Relaxed structures: Fm-3m CaF2(111) on C2/c MgGeO3(11-1)

4 cells of CaF2(111) on 1 of MgGeO3(11-1), with [1-21] along [1-10]; the film is strained by +1.4% and −2.4% in the plane and +0.7% along its normal. The learned potential PET-MAD placed the film on the substrate, for up to three pairs of terminations. DFT then relaxed up to 6 Å on each side of the interface, with the rest of the substrate held and the rest of the film rigid, and the same atoms of each slab alone.

The interface (24 Ca, 48 F, 20 Ge, 20 Mg and 60 O atoms), relaxed in r2SCAN+rVV10:
172
Lattice="6.5185 0 0 0.1938 7.7464 0 0 0 53.76" pbc="T T F"
O 1.675 5.554 7.234
O 2.548 3.039 7.383
Mg 4.288 3.779 7.728
O 3.199 0.271 7.78
O 6.071 4.421 7.781
Ge 1.185 3.916 7.955
Ge 2.701 6.548 8.204
O 0.539 2.02 8.637
O 3.965 5.458 8.752
Mg 2.557 1.683 8.906
Mg 5.898 6.151 8.93
O 4.329 2.673 9.394
O 1.448 6.852 9.518
Ge 5.737 1.671 9.722
O 1.731 4.046 9.875
O 5.251 0.046 9.974
Mg 3.77 4.408 10.46
O 5.745 5.102 10.707
O 2.487 1.109 11.008
Ge 0.495 4.007 11.135
Ge 1.959 7.208 11.177
O 6.373 2.364 11.322
O 3.237 6.091 11.573
Mg 5.234 6.796 11.77
O 3.63 3.454 12.183
O 0.617 7.348 12.222
Ge 3.273 1.816 12.465
O 1.028 4.455 12.789
O 4.482 0.651 12.93
Mg 6.456 1.306 13.169
Mg 3.056 4.985 13.337
O 5.03 5.639 13.576
O 1.966 1.836 13.716
Ge 6.24 4.475 14.041
O 5.794 2.845 14.289
O 2.574 6.671 14.33
Mg 4.473 7.275 14.703
O 6.266 0.193 14.932
O 3.165 3.948 15.236
Ge 2.463 2.288 15.398
Ge 1.215 6.828 15.353
O 0.513 5.168 15.515
O 3.736 1.176 15.819
Mg 5.724 1.841 16.049
O 1.104 2.445 16.422
O 4.402 6.271 16.462
Ge 3.957 4.64 16.71
O 1.712 7.279 17.035
O 5.167 3.476 17.176
Mg 0.622 4.131 17.415
Mg 3.547 0.063 17.582
O 5.521 0.718 17.821
O 2.651 4.661 17.962
Ge 0.406 7.3 18.287
O 6.479 5.669 18.535
O 3.065 1.749 18.576
Mg 4.963 2.353 18.948
O 0.432 3.018 19.178
O 3.849 6.773 19.482
Ge 1.706 1.906 19.599
Ge 3.148 5.113 19.644
O 1.004 0.246 19.761
O 4.421 4 20.065
Mg 6.408 4.666 20.295
O 4.893 1.349 20.708
O 1.788 5.27 20.668
Ge 4.641 7.465 20.956
O 2.203 2.357 21.281
O 5.851 6.301 21.422
Mg 1.306 6.955 21.661
Mg 4.231 2.888 21.828
O 6.205 3.542 22.067
O 3.335 7.486 22.208
Ge 0.916 2.415 22.554
O 0.554 0.77 22.811
O 3.764 4.582 22.803
Mg 5.671 5.153 23.207
O 1.144 5.865 23.421
O 4.289 1.839 23.702
Ge 2.414 4.754 23.829
Ge 3.655 0.184 23.872
O 1.667 3.123 24.03
O 5.151 6.843 24.225
Mg 0.605 7.589 24.541
O 5.488 4.114 25.044
O 2.432 0.153 25.124
Ge 4.925 2.505 25.298
O 2.937 5.084 25.508
O 6.336 1.525 25.623
Mg 5.008 5.784 25.951
Mg 1.506 2.588 26.191
O 0.416 6.465 26.163
O 3.614 2.2 26.435
Ge 1.716 5.513 26.784
O 4.764 7.395 27.026
Ge 3.032 0.398 27.126
Mg 6.299 0.383 27.362
O 1.156 4.054 27.482
O 1.564 1.181 27.573
O 2.621 6.5 27.872
F 5.977 1.843 28.648
F 6.652 6.75 28.989
F 3.463 0.76 29.18
F 3.609 4.515 29.3
Ca 1.414 4.723 29.79
Ca 4.555 6.486 29.869
Ca 1.174 0.757 29.956
Ca 4.464 2.625 30.013
F 2.149 2.685 30.64
F 5.831 4.479 30.611
F 2.378 6.586 30.73
F 5.533 0.673 30.871
F 4.616 6.455 32.217
F 1.255 0.763 32.32
F 4.486 2.706 32.283
F 1.368 4.64 32.284
Ca 5.69 4.604 33.043
Ca 5.57 0.72 33.101
Ca 2.334 2.695 33.08
Ca 2.462 6.54 33.078
F 3.406 0.721 33.861
F 0.161 2.672 33.861
F 3.501 4.603 33.886
F 0.264 6.535 33.862
F 5.598 0.756 35.426
F 2.387 2.692 35.426
F 5.695 4.629 35.426
F 2.484 6.566 35.426
Ca 3.415 0.748 36.221
Ca 0.204 2.684 36.221
Ca 3.512 4.621 36.221
Ca 0.301 6.558 36.221
F 1.232 0.742 37.017
F 4.54 2.678 37.017
F 1.329 4.615 37.017
F 4.637 6.552 37.017
F 3.425 0.756 38.58
F 0.214 2.692 38.58
F 3.522 4.629 38.58
F 0.311 6.566 38.58
Ca 1.242 0.748 39.375
Ca 4.55 2.684 39.375
Ca 1.339 4.621 39.375
Ca 4.647 6.558 39.375
F 5.578 0.742 40.17
F 2.367 2.678 40.17
F 5.675 4.615 40.17
F 2.464 6.552 40.17
F 1.267 0.768 41.736
F 4.575 2.705 41.736
F 1.364 4.641 41.736
F 4.672 6.578 41.736
Ca 5.608 0.762 42.537
Ca 2.398 2.699 42.537
Ca 5.705 4.635 42.537
Ca 2.495 6.572 42.537
F 3.426 0.76 43.331
F 0.216 2.696 43.331
F 3.523 4.633 43.331
F 0.312 6.569 43.331
F 5.63 0.789 44.871
F 2.419 2.725 44.871
F 5.727 4.662 44.871
F 2.516 6.598 44.871
Ca 3.451 0.784 45.672
Ca 0.24 2.721 45.672
Ca 3.548 4.657 45.672
Ca 0.337 6.594 45.672
F 1.28 0.787 46.493
F 4.587 2.724 46.493
F 1.377 4.66 46.493
F 4.684 6.597 46.493

The strained slab of Fm-3m CaF2(111) alone (24 Ca and 48 F atoms), relaxed in r2SCAN+rVV10:
72
Lattice="6.5185 0 0 0.1938 7.7464 0 0 0 30.72" pbc="T T F"
F 3.376 0.707 6.691
F 0.164 2.643 6.691
F 3.472 4.58 6.691
F 0.261 6.516 6.691
Ca 1.205 0.712 7.499
Ca 4.513 2.648 7.499
Ca 1.302 4.585 7.499
Ca 4.61 6.522 7.499
F 5.542 0.705 8.296
F 2.331 2.641 8.296
F 5.639 4.578 8.296
F 2.428 6.516 8.296
F 1.23 0.733 9.836
F 4.538 2.669 9.836
F 1.327 4.606 9.835
F 4.635 6.543 9.836
Ca 5.569 0.729 10.634
Ca 2.358 2.666 10.634
Ca 5.666 4.602 10.634
Ca 2.455 6.539 10.634
F 3.39 0.724 11.426
F 0.179 2.661 11.425
F 3.486 4.597 11.426
F 0.276 6.533 11.425
F 5.597 0.753 12.988
F 2.386 2.69 12.988
F 5.694 4.626 12.988
F 2.483 6.563 12.988
Ca 3.414 0.745 13.783
Ca 0.204 2.682 13.783
Ca 3.511 4.619 13.783
Ca 0.3 6.555 13.783
F 1.232 0.739 14.578
F 4.539 2.676 14.578
F 1.329 4.612 14.578
F 4.636 6.549 14.578
F 3.425 0.753 16.141
F 0.214 2.69 16.141
F 3.521 4.626 16.141
F 0.311 6.563 16.141
Ca 1.242 0.745 16.937
Ca 4.549 2.682 16.937
Ca 1.338 4.619 16.937
Ca 4.646 6.555 16.937
F 5.577 0.739 17.732
F 2.367 2.676 17.732
F 5.674 4.612 17.732
F 2.463 6.549 17.732
F 1.267 0.766 19.298
F 4.574 2.702 19.298
F 1.364 4.639 19.298
F 4.671 6.575 19.298
Ca 5.608 0.76 20.098
Ca 2.397 2.696 20.098
Ca 5.705 4.633 20.098
Ca 2.494 6.569 20.098
F 3.426 0.757 20.892
F 0.215 2.693 20.892
F 3.523 4.63 20.892
F 0.312 6.567 20.892
F 5.629 0.786 22.433
F 2.418 2.723 22.433
F 5.726 4.659 22.433
F 2.515 6.596 22.433
Ca 3.45 0.782 23.233
Ca 0.239 2.718 23.233
Ca 3.547 4.655 23.233
Ca 0.336 6.591 23.233
F 1.279 0.785 24.055
F 4.587 2.721 24.055
F 1.376 4.658 24.055
F 4.684 6.594 24.055
